Relaxed crystal structures

NaLiTe (F-43m), relaxed in r2SCAN:
{"group": "F-43m", "cell": {"a": 6.629}, "sites": [["Na", "4a", 0, 0, 0], ["Te", "4b", 0.5, 0.5, 0.5], ["Li", "4c", 0.25, 0.25, 0.25]]}

LiAgTe (F-43m), relaxed in r2SCAN:
{"group": "F-43m", "cell": {"a": 6.601}, "sites": [["Li", "4a", 0, 0, 0], ["Ag", "4b", 0.5, 0.5, 0.5], ["Te", "4c", 0.25, 0.25, 0.25]]}

LiCaP (F-43m), relaxed in r2SCAN:
{"group": "F-43m", "cell": {"a": 6.49}, "sites": [["Li", "4a", 0, 0, 0], ["Ca", "4b", 0.5, 0.5, 0.5], ["P", "4c", 0.25, 0.25, 0.25]]}

LiCaP (F-43m), relaxed in r2SCAN:
{"group": "F-43m", "cell": {"a": 6.114}, "sites": [["Ca", "4a", 0, 0, 0], ["P", "4b", 0.5, 0.5, 0.5], ["Li", "4c", 0.25, 0.25, 0.25]]}

KLiTe (F-43m), relaxed in r2SCAN:
{"group": "F-43m", "cell": {"a": 7.067}, "sites": [["K", "4a", 0, 0, 0], ["Te", "4b", 0.5, 0.5, 0.5], ["Li", "4c", 0.25, 0.25, 0.25]]}
